Relaxed structures from a DFT study of these cases:
- Sn on In's site with added H near the interface of amorphous HfO2 on amorphous In3GaZn2O8
- Sn on In's site near the interface of amorphous HfO2 on amorphous In3GaZn2O8

They can include metastable forms and reference structures, such as a clean host or a free molecule. Learned potentials proposed many of the starting structures, and made any amorphous part.

A periodic cell (Ga10HHf40In29O160SnZn20, charge +1, net moment 1 μB), relaxed in HSE06:
261
Lattice="11 0 0 0 11 0 0 0 26.6804" pbc="T T T"
In 1.72 9.246 0.247
O 4.356 5.795 0.313
O 5.051 0.033 0.519
Ga 0.835 4.078 0.736
O 3.48 8.298 0.706
In 9.647 1.822 0.93
O 10.511 5.395 0.898
Zn 5.058 1.883 1.1
O 0.418 7.785 1.105
O 7.038 5.321 1.408
Zn 6.908 7.403 1.401
O 7.427 9.678 1.46
O 8.863 7.364 1.563
In 9.612 9.404 1.769
In 1.91 0.94 1.912
O 0.616 2.59 1.903
O 1.947 5.079 1.935
In 4.845 9.532 1.946
O 0.698 10.216 1.881
In 3.65 6.544 2.079
Zn 7.212 0.418 2.291
In 8.902 5.271 2.326
O 3.563 2.145 2.444
Zn 5.916 4.141 2.384
Ga 0.732 6.46 2.387
O 9.241 0.415 2.455
O 6.451 2.296 2.472
O 9.185 3.212 2.738
O 5.373 7.64 2.734
O 3.103 10.411 2.923
Zn 3.019 3.83 3.228
O 2.112 7.359 3.269
O 4.599 5.05 3.411
O 5.745 10.716 3.542
O 10.492 5.976 3.635
In 1.512 9.254 3.671
Zn 4.18 0.844 3.872
Zn 7.763 2.471 3.913
O 10.246 9.102 3.872
In 0.004 3.331 3.974
O 7.899 5.634 4.218
O 0.652 1.267 4.318
In 9.921 0.121 4.491
In 5.74 6.596 4.609
In 9.206 7.392 4.614
O 1.834 4.006 4.706
O 7.256 8.106 4.842
O 7.982 0.69 4.87
In 6.588 9.932 5.295
O 3.472 1.259 5.564
O 7.02 3.118 5.618
O 9.777 3.682 5.598
O 3.794 6.934 5.665
O 1.796 9.351 5.738
Ga 8.063 4.657 5.823
In 2.553 5.288 6.147
In 1.521 0.975 6.244
O 6.301 5.546 6.29
O 4.729 9.682 6.385
O 9.872 7.807 6.53
Ga 3.294 8.487 6.507
O 10.587 10.972 6.514
In 7.595 1.436 6.83
Zn 5.45 3.611 6.814
Zn 0.229 9.115 6.947
Ga 4.277 0.385 6.999
O 7.424 10.379 7.158
O 5.575 1.605 7.408
O 3.772 4.282 7.428
O 0.969 5.461 7.437
O 8.76 5.172 7.513
In 10.591 3.886 7.588
O 2.721 0.219 7.947
O 0.815 2.161 7.89
Ga 9.121 6.93 7.914
O 9.032 2.279 7.99
Zn 6.195 6.12 8.082
O 2.694 8.086 8.217
In 10.231 0.565 8.54
O 6.215 4.165 8.697
O 7.508 7.485 8.681
Zn 1.409 6.667 8.924
O 0.36 9.717 8.862
In 6.997 9.549 9.001
Zn 2.105 1.905 9.331
O 10.377 6.983 9.277
Zn 5.498 1.463 9.437
In 8.009 3.593 9.485
In 4.205 4.472 9.48
In 2.467 9.745 9.517
O 5.206 10.534 9.52
O 8.908 10.102 9.696
O 10.024 4.196 9.795
O 5.19 6.423 9.784
O 3.935 2.467 9.864
O 7.273 1.746 9.999
O 2.583 5.669 10.231
Ga 10.37 8.778 10.239
O 10.341 1.218 10.495
O 2.247 0.439 10.721
Ga 9.783 5.882 10.783
O 1.206 8.029 10.807
In 6.927 6.966 10.948
O 7.972 5.16 11.12
In 3.719 7.17 11.122
O 6.597 8.979 11.109
In 8.442 0.645 11.225
O 1.621 2.989 11.154
O 9.052 7.595 11.279
O 3.614 9.158 11.28
Ga 5.183 10.142 11.447
In 10.601 3.005 11.575
Zn 0.685 0.298 11.782
In 3.486 1.914 11.908
O 10.568 9.694 11.987
O 3.971 4.075 12.115
In 1.981 4.801 12.107
O 5.343 0.881 12.199
O 10.829 5.222 12.174
O 8.698 2.525 12.418
O 5.337 6.72 12.519
Sn 1.256 8.46 12.823
Zn 8.01 4.255 12.92
O 7.872 10.672 12.925
In 8.956 8.821 13.005
O 10.985 1.448 13.137
O 2.482 6.693 13.161
Ga 4.932 5.07 13.269
O 2.642 1.066 13.634
O 5.109 9.834 13.619
O 6.361 4.115 13.815
O 10.698 7.55 13.764
Zn 5.814 8.055 13.939
O 1.192 3.971 13.971
Zn 9.274 1.593 14.104
O 7.67 7.716 14.063
Hf 6.282 0.418 14.158
Zn 3.308 10.365 14.311
O 9.142 4.756 14.44
Hf 10.969 5.634 14.375
Hf 1.162 2.054 14.7
O 2.178 8.757 14.82
O 4.284 5.308 14.999
O 5.21 1.951 15.119
O 8.059 0.644 15.235
Hf 3.145 7.001 15.383
O 10.337 2.513 15.545
Zn 8.26 6.713 15.54
O 0.516 0.007 15.62
O 4.909 7.977 15.677
Hf 5.806 3.919 15.793
O 1.479 5.954 15.827
H 10.635 0.12 16.012
O 5.919 10.758 16.148
O 2.447 2.367 16.246
O 10.023 6.012 16.27
O 3.164 10.713 16.293
O 7.483 2.877 16.408
O 6.953 5.469 16.407
Hf 9.238 3.955 16.455
Hf 1.529 9.633 16.828
Hf 4.359 1.222 16.851
O 7.676 7.963 17.038
Hf 7.816 0.948 17.219
Hf 5.846 8.951 17.188
O 4.621 3.428 17.349
O 2.577 7.82 17.333
O 10.87 8.303 17.413
O 0.157 4.113 17.57
O 9.521 10.712 17.573
Hf 0.644 6.391 17.671
Hf 2.062 3.319 17.923
O 9.264 2.089 18.218
O 8.664 4.694 18.239
O 5.98 1.298 18.28
Hf 9.071 8.838 18.316
Hf 7.097 6.058 18.365
O 5.372 7.413 18.449
O 4.539 9.908 18.519
O 7.272 10.06 18.491
O 1.355 10.644 18.545
O 3.392 1.884 18.687
O 2.191 5.198 18.706
O 0.919 2.129 19.101
Hf 10.501 0.583 19.223
O 6.015 4.813 19.321
Hf 5.27 3.004 19.447
Hf 10.078 3.682 19.43
Hf 3.692 8.155 19.439
O 10.714 5.883 19.51
O 8.397 7.225 19.483
O 1.555 7.742 19.779
O 10.043 9.542 19.961
Hf 5.94 10.725 20.012
Hf 2.53 0.688 20.113
O 6.854 2.438 20.501
Hf 1.562 5.795 20.643
O 4.553 1.046 20.723
O 9.854 1.95 20.683
O 8.751 4.505 20.734
O 3.671 6.547 20.655
O 2.757 9.734 20.769
O 5.107 9.049 20.906
O 0.659 0.21 21.007
O 0.521 3.993 21.015
Hf 9.326 6.353 21.14
O 4.335 3.696 21.151
Hf 0.736 9.099 21.189
O 7.356 10.649 21.367
O 2.326 1.944 21.723
O 0.129 6.989 21.876
Hf 7.507 3.494 21.988
Hf 0.338 2.156 22.075
O 8.061 7.615 22.087
Hf 4.421 5.497 22.246
O 6.438 5.218 22.381
O 2.282 5.648 22.535
Hf 3.925 9.16 22.604
Hf 4.18 2.16 22.657
Hf 8.231 9.528 22.652
O 1.983 8.575 22.819
O 10.245 9.408 22.777
O 4.229 0.054 23.119
O 8.883 5.375 23.072
O 6.218 2.368 23.25
O 8.922 2.625 23.259
O 4.815 7.386 23.266
O 4.058 4.052 23.64
O 0.62 0.686 23.71
O 0.447 3.259 23.809
Hf 7.288 6.595 23.794
Hf 1.366 6.879 23.818
O 8.64 10.918 24.228
O 7.305 8.653 24.253
Hf 9.738 4.221 24.539
O 3.23 1.836 24.563
Hf 7.564 1.702 24.657
Hf 10.532 10.258 24.673
O 3.764 9.216 24.838
O 6.156 0.203 24.931
O 10.952 5.92 24.899
O 5.774 5.814 24.985
O 2.827 6.318 25.038
Hf 1.19 1.909 25.249
O 0.602 8.514 25.227
Hf 4.147 0.13 25.261
O 8.054 3.511 25.464
O 8.432 6.253 25.476
Hf 3.857 4.353 25.605
Hf 4.51 7.405 25.575
Hf 7.314 9.903 26.063
O 10.867 0.577 26.177
O 10.608 3.126 26.196
O 9.316 9.16 26.205
O 2.174 3.517 26.274
Zn 6.779 4.694 26.284
O 5.27 3.217 26.426
Hf 10.042 7.117 26.35
O 2.391 0.3 26.498
O 6.057 8.317 26.54
O 7.973 0.965 26.606

A periodic cell (Ga10HHf40In29O160SnZn20), relaxed in HSE06:
261
Lattice="11 0 0 0 11 0 0 0 26.6804" pbc="T T T"
In 1.716 9.255 0.247
O 4.355 5.796 0.314
O 5.049 0.035 0.516
Ga 0.837 4.084 0.735
O 3.472 8.299 0.702
In 9.641 1.832 0.923
O 10.51 5.398 0.894
Zn 5.044 1.882 1.109
O 0.411 7.79 1.103
O 7.035 5.325 1.403
Zn 6.901 7.406 1.407
O 7.426 9.68 1.459
O 8.857 7.363 1.56
In 9.609 9.404 1.761
In 1.896 0.947 1.943
O 0.615 2.602 1.902
O 1.944 5.082 1.938
In 4.833 9.534 1.94
O 0.695 10.218 1.876
In 3.645 6.545 2.078
Zn 7.215 0.423 2.287
In 8.898 5.271 2.322
O 9.248 0.417 2.434
Zn 5.913 4.142 2.375
Ga 0.727 6.463 2.385
O 3.559 2.147 2.461
O 6.458 2.302 2.451
O 9.188 3.215 2.721
O 5.362 7.643 2.732
O 3.098 10.411 2.925
Zn 3.02 3.836 3.247
O 2.106 7.364 3.259
O 4.598 5.051 3.402
O 5.732 10.725 3.519
O 10.485 5.976 3.63
In 1.5 9.255 3.665
Zn 4.166 0.839 3.896
Zn 7.766 2.483 3.898
O 10.233 9.102 3.857
In 0.01 3.333 3.975
O 7.89 5.628 4.21
O 0.683 1.259 4.281
In 9.925 0.134 4.467
In 5.721 6.588 4.618
In 9.188 7.393 4.601
O 1.834 4.017 4.721
O 7.981 0.698 4.825
O 7.234 8.099 4.817
In 6.562 9.928 5.26
O 3.495 1.248 5.597
O 7.003 3.115 5.596
O 9.768 3.656 5.584
O 3.777 6.931 5.649
O 1.786 9.358 5.72
Ga 8.051 4.648 5.815
In 1.533 0.969 6.238
In 2.542 5.293 6.187
O 6.286 5.528 6.292
O 4.718 9.675 6.377
O 9.852 7.815 6.506
Ga 3.279 8.487 6.498
O 10.584 10.994 6.473
In 7.592 1.435 6.795
Zn 5.444 3.594 6.84
Zn 0.209 9.122 6.917
Ga 4.289 0.365 7.062
O 7.405 10.38 7.091
O 5.585 1.609 7.415
O 3.78 4.303 7.458
O 8.761 5.179 7.476
O 0.953 5.468 7.459
In 10.572 3.891 7.594
O 0.816 2.173 7.865
Ga 9.095 6.934 7.89
O 2.698 0.205 7.95
O 9.007 2.284 7.976
Zn 6.193 6.071 8.098
O 2.665 8.078 8.186
In 10.22 0.576 8.508
O 7.476 7.479 8.641
O 6.225 4.121 8.724
O 0.329 9.728 8.8
In 6.968 9.546 8.933
Zn 1.375 6.699 8.959
Zn 2.09 1.878 9.329
O 10.327 6.983 9.262
O 5.198 10.568 9.428
Zn 5.544 1.498 9.459
In 8.009 3.528 9.548
In 4.194 4.464 9.521
In 2.392 9.716 9.516
O 8.878 10.101 9.55
O 10.019 4.189 9.789
O 5.193 6.392 9.802
O 3.935 2.451 9.855
O 7.317 1.672 10.065
O 2.57 5.697 10.245
Ga 10.323 8.793 10.196
O 10.385 1.234 10.452
O 2.231 0.433 10.723
Ga 9.767 5.873 10.778
O 1.129 8.097 10.751
In 6.93 6.97 10.937
O 6.578 8.994 11.037
O 7.959 5.133 11.119
In 8.555 0.515 11.229
O 1.644 3.016 11.161
In 3.737 7.157 11.165
O 3.641 9.142 11.182
O 9.007 7.564 11.278
Ga 5.172 10.162 11.35
In 10.625 2.983 11.566
Zn 0.709 0.211 11.848
O 10.271 9.855 11.815
In 3.463 1.916 11.899
O 3.986 4.104 12.089
In 1.981 4.833 12.123
O 5.299 0.854 12.174
O 10.825 5.228 12.17
O 8.734 2.506 12.414
O 5.374 6.729 12.531
Sn 1.332 8.611 12.82
Zn 8.041 4.234 12.917
O 7.793 10.642 12.926
In 8.973 8.795 13.014
O 0.01 1.433 13.147
O 2.513 6.738 13.155
Ga 4.956 5.073 13.265
O 2.668 1.123 13.667
O 10.723 7.601 13.73
O 5.056 9.829 13.654
O 6.384 4.11 13.805
Zn 5.809 8.076 13.95
O 1.191 4.006 13.982
Hf 6.263 0.386 14.13
Zn 9.28 1.586 14.1
O 7.666 7.742 14.091
Zn 3.241 10.359 14.299
O 9.154 4.799 14.438
Hf 10.979 5.697 14.364
Hf 1.171 2.086 14.703
O 4.309 5.29 14.997
O 2.229 8.718 15.015
O 5.228 1.954 15.118
O 8.062 0.637 15.224
Hf 3.176 6.997 15.449
O 10.332 2.523 15.542
Zn 8.258 6.712 15.538
O 0.552 0.024 15.661
O 4.957 7.947 15.715
Hf 5.823 3.911 15.78
O 1.489 5.963 15.849
H 10.66 0.118 16.03
O 5.942 10.76 16.169
O 2.455 2.397 16.253
O 10.034 6.032 16.277
O 3.177 10.744 16.316
O 7.507 2.876 16.406
Hf 9.248 3.973 16.441
O 6.973 5.459 16.413
Hf 4.38 1.234 16.847
Hf 1.566 9.621 16.834
O 7.694 7.955 17.056
Hf 7.825 0.942 17.201
Hf 5.868 8.956 17.207
O 4.655 3.429 17.355
O 2.628 7.785 17.441
O 10.899 8.3 17.438
O 0.158 4.113 17.576
O 9.531 10.701 17.573
Hf 0.649 6.382 17.684
Hf 2.061 3.315 17.936
O 9.274 2.072 18.232
O 8.675 4.685 18.242
O 5.994 1.296 18.288
Hf 9.088 8.832 18.321
Hf 7.106 6.055 18.369
O 5.398 7.412 18.476
O 4.551 9.899 18.541
O 7.289 10.053 18.511
O 1.371 10.64 18.578
O 3.402 1.892 18.695
O 2.192 5.186 18.728
O 0.92 2.126 19.111
Hf 10.509 0.572 19.227
O 6.031 4.81 19.338
Hf 5.281 3.001 19.445
Hf 10.076 3.668 19.43
Hf 3.688 8.141 19.428
O 10.716 5.874 19.525
O 8.41 7.217 19.492
O 1.545 7.733 19.819
O 10.045 9.54 19.975
Hf 5.954 10.725 20.021
Hf 2.54 0.678 20.11
O 6.86 2.434 20.511
O 4.562 1.045 20.729
O 9.86 1.938 20.693
O 8.756 4.496 20.741
Hf 1.56 5.787 20.655
O 3.674 6.542 20.66
O 2.772 9.724 20.779
O 5.133 9.059 20.933
O 0.67 0.207 21.02
O 0.52 3.985 21.026
Hf 9.33 6.344 21.145
O 4.342 3.694 21.155
Hf 0.743 9.099 21.198
O 7.373 10.664 21.378
O 2.333 1.943 21.723
O 0.125 6.977 21.9
Hf 7.506 3.495 21.992
Hf 0.347 2.15 22.073
O 8.065 7.611 22.091
Hf 4.423 5.494 22.244
O 6.438 5.22 22.384
O 2.286 5.644 22.545
Hf 3.934 9.161 22.6
Hf 4.181 2.158 22.654
Hf 8.233 9.526 22.652
O 1.986 8.573 22.828
O 10.247 9.405 22.786
O 4.227 0.055 23.123
O 8.876 5.369 23.079
O 6.218 2.371 23.258
O 8.918 2.622 23.265
O 4.816 7.382 23.276
O 4.059 4.05 23.641
O 0.627 0.681 23.718
O 0.446 3.252 23.812
Hf 7.284 6.596 23.795
Hf 1.363 6.88 23.819
O 8.639 10.917 24.23
O 7.298 8.655 24.253
Hf 9.74 4.214 24.537
O 3.23 1.838 24.565
Hf 7.562 1.701 24.658
Hf 10.531 10.258 24.675
O 3.764 9.218 24.842
O 6.154 0.202 24.93
O 10.948 5.918 24.9
O 5.772 5.809 24.988
O 2.823 6.318 25.044
O 0.599 8.515 25.23
Hf 4.144 0.132 25.262
Hf 1.193 1.906 25.256
O 8.058 3.507 25.473
O 8.425 6.261 25.478
Hf 3.858 4.354 25.604
Hf 4.507 7.405 25.573
Hf 7.31 9.902 26.062
O 10.862 0.579 26.179
O 10.611 3.128 26.196
O 9.311 9.159 26.203
O 2.174 3.522 26.273
Zn 6.78 4.692 26.283
Hf 10.038 7.117 26.348
O 5.265 3.217 26.432
O 2.389 0.308 26.504
O 6.052 8.318 26.541
O 7.969 0.963 26.603

A periodic cell (Ga10HHf40In29O160SnZn20), relaxed in HSE06:
261
Lattice="11 0 0 0 11 0 0 0 26.6804" pbc="T T T"
O 4.347 5.772 0.328
In 1.719 9.251 0.279
O 5.046 0.023 0.54
O 3.474 8.283 0.725
Ga 0.837 4.077 0.75
In 9.643 1.826 0.95
O 10.516 5.395 0.913
Zn 5.05 1.888 1.099
O 0.407 7.787 1.124
O 7.022 5.313 1.426
Zn 6.907 7.406 1.432
O 7.444 9.653 1.469
O 8.864 7.353 1.581
In 9.63 9.396 1.795
O 0.6 2.6 1.911
O 0.718 10.201 1.928
In 1.885 0.942 1.987
O 1.941 5.055 1.979
In 4.838 9.517 1.965
In 3.663 6.518 2.1
Zn 7.222 0.413 2.251
In 8.895 5.271 2.33
O 3.554 2.156 2.434
Ga 0.737 6.459 2.4
O 9.251 0.409 2.469
O 6.436 2.283 2.494
Zn 5.941 4.133 2.452
O 9.17 3.212 2.751
O 5.372 7.628 2.765
O 3.117 10.405 2.964
Zn 3.022 3.815 3.292
O 2.127 7.344 3.271
O 4.599 5.036 3.446
O 5.782 10.71 3.529
O 10.505 5.945 3.653
In 1.555 9.229 3.744
Zn 4.239 0.861 3.834
Zn 7.777 2.408 3.932
O 10.273 9.097 3.887
In 10.995 3.392 3.98
O 7.9 5.638 4.21
O 0.681 1.309 4.276
In 9.97 0.128 4.51
In 9.226 7.387 4.646
In 5.747 6.58 4.662
O 1.851 3.948 4.797
O 8.034 0.669 4.914
O 7.261 8.085 4.875
In 6.621 9.936 5.294
O 3.505 1.353 5.489
O 7.066 3.073 5.627
O 9.798 3.683 5.63
O 3.838 6.884 5.743
Ga 8.079 4.638 5.8
O 1.854 9.168 5.801
In 1.547 1.276 6.226
In 2.588 5.247 6.246
O 6.292 5.444 6.297
O 4.723 9.707 6.329
O 10.711 0.068 6.507
O 9.884 7.96 6.512
Ga 3.378 8.439 6.596
Zn 5.487 3.563 6.834
Ga 4.266 0.418 6.903
In 7.63 1.437 6.912
Zn 0.297 9.196 6.969
O 7.402 10.386 7.152
O 5.578 1.578 7.394
O 8.769 5.35 7.395
O 3.812 4.206 7.49
O 0.984 5.553 7.463
In 10.525 4.005 7.66
O 2.707 0.35 7.844
O 0.853 2.333 7.904
Ga 9.103 7.095 7.886
O 9.067 2.304 8.056
Zn 6.517 5.934 8.115
O 2.948 8.108 8.416
In 10.31 0.583 8.538
O 7.496 7.572 8.666
O 6.367 3.984 8.779
O 0.521 9.742 8.869
Zn 1.337 6.724 8.997
In 6.999 9.674 9.032
O 10.333 7.031 9.246
Zn 5.469 1.373 9.421
Zn 2.056 2.062 9.412
In 4.338 4.418 9.523
In 2.616 9.982 9.453
O 9.023 10.04 9.529
O 4.993 10.454 9.497
O 5.367 6.303 9.7
O 7.32 1.216 9.809
In 8.032 3.287 9.8
O 10.018 4.248 9.771
O 3.973 2.444 9.887
O 2.678 5.706 10.15
Ga 10.401 8.803 10.227
O 10.492 1.245 10.469
In 3.84 7.369 10.492
O 2.269 0.544 10.766
Ga 9.755 5.906 10.767
O 1.076 7.913 10.841
In 6.967 7.018 10.993
O 7.97 5.209 11.148
O 6.559 9.048 11.062
O 1.664 3.099 11.191
In 8.654 0.479 11.255
O 9.038 7.62 11.287
O 3.542 9.149 11.308
Ga 5.123 10.157 11.489
In 10.644 3.047 11.573
O 8.589 2.657 11.818
Zn 0.742 0.271 11.894
In 3.524 1.984 11.94
O 10.31 9.896 11.856
In 2.038 4.983 12.04
O 4.009 4.131 12.068
O 10.856 5.271 12.147
O 5.339 0.895 12.209
O 5.26 6.808 12.413
Sn 1.379 8.551 12.773
Zn 8.115 4.2 12.915
In 8.983 8.79 13.043
O 7.869 10.683 12.992
O 10.886 1.493 13.2
Ga 5.001 5.152 13.187
O 2.214 6.656 13.421
O 2.629 1.123 13.645
O 5.058 9.847 13.608
O 6.423 4.17 13.75
O 10.669 7.672 13.794
O 1.265 4.068 13.918
Zn 5.745 8.042 13.909
O 7.616 7.691 14.039
Hf 6.286 0.388 14.169
Hf 0.051 5.772 14.34
O 9.312 4.639 14.387
Zn 3.253 10.375 14.357
H 0.571 10.204 14.535
Hf 1.24 2.266 14.626
Zn 9.736 0.859 14.694
O 4.33 5.307 14.93
O 5.234 1.968 15.071
O 2.266 8.743 15.051
O 8.034 0.471 15.374
Hf 3.121 6.953 15.425
O 0.278 10.614 15.361
Zn 8.252 6.758 15.547
O 10.505 2.416 15.695
Hf 5.847 3.927 15.721
O 4.906 7.942 15.685
O 1.487 5.891 15.941
O 5.769 10.745 16.133
O 2.46 2.498 16.223
O 10.014 6.034 16.223
O 7.546 2.856 16.338
O 3.001 10.864 16.327
Hf 9.304 3.927 16.394
O 6.955 5.478 16.377
Hf 4.34 1.272 16.815
Hf 1.469 9.591 16.83
O 7.653 7.967 17.057
Hf 5.806 8.94 17.189
Hf 7.798 0.962 17.304
O 4.721 3.414 17.318
O 2.524 7.813 17.46
O 10.818 8.284 17.472
O 0.113 4.141 17.612
Hf 0.596 6.389 17.716
O 9.479 10.711 17.676
Hf 1.992 3.331 17.942
O 8.654 4.685 18.183
O 5.947 1.288 18.29
O 9.23 2.088 18.274
Hf 7.086 6.038 18.346
O 5.333 7.398 18.445
Hf 9.028 8.839 18.359
O 4.489 9.885 18.532
O 7.215 10.052 18.503
O 1.302 10.66 18.553
O 3.363 1.927 18.679
O 2.157 5.176 18.761
O 0.876 2.136 19.127
Hf 10.471 0.572 19.264
O 6.001 4.816 19.333
Hf 5.253 3.009 19.434
Hf 10.022 3.683 19.446
Hf 3.635 8.135 19.422
O 8.354 7.206 19.502
O 10.671 5.875 19.551
O 1.498 7.725 19.84
O 10.002 9.518 20.024
Hf 5.894 10.699 20.024
Hf 2.502 0.686 20.093
O 6.826 2.435 20.509
O 4.518 1.037 20.718
O 9.819 1.951 20.727
O 8.687 4.515 20.725
Hf 1.524 5.786 20.684
O 3.635 6.541 20.67
O 2.728 9.73 20.773
O 5.084 9.038 20.927
O 0.642 0.207 21.031
O 0.471 3.993 21.051
O 4.323 3.69 21.157
Hf 9.293 6.35 21.161
Hf 0.709 9.095 21.221
O 7.323 10.64 21.377
O 2.307 1.942 21.718
O 0.094 6.975 21.927
Hf 7.479 3.483 22
Hf 0.323 2.154 22.089
O 8.036 7.618 22.11
Hf 4.402 5.489 22.242
O 6.417 5.211 22.401
O 2.265 5.64 22.564
Hf 3.906 9.152 22.607
Hf 4.156 2.149 22.654
Hf 8.207 9.534 22.669
O 1.964 8.572 22.843
O 10.221 9.405 22.814
O 4.214 0.045 23.13
O 8.858 5.364 23.085
O 6.195 2.359 23.266
O 8.886 2.623 23.289
O 4.796 7.377 23.284
O 4.038 4.044 23.64
O 0.603 0.678 23.737
O 0.426 3.248 23.828
Hf 7.267 6.591 23.81
Hf 1.349 6.877 23.84
O 7.281 8.653 24.271
O 8.616 10.92 24.259
O 3.208 1.826 24.567
Hf 9.721 4.212 24.554
Hf 7.533 1.708 24.687
Hf 10.513 10.252 24.7
O 10.935 5.913 24.917
O 3.753 9.212 24.858
O 6.138 0.198 24.953
O 5.759 5.805 25.003
O 2.812 6.313 25.062
Hf 4.13 0.126 25.276
Hf 1.177 1.899 25.273
O 0.593 8.511 25.254
O 8.045 3.509 25.5
O 8.417 6.26 25.49
Hf 3.852 4.342 25.604
Hf 4.494 7.398 25.591
Hf 7.301 9.89 26.077
O 10.853 0.569 26.208
O 10.598 3.123 26.21
O 9.305 9.152 26.219
O 2.166 3.52 26.278
Zn 6.756 4.688 26.308
O 5.27 3.183 26.39
Hf 10.033 7.115 26.364
O 2.383 0.302 26.524
O 7.949 0.963 26.644
O 6.046 8.306 26.562
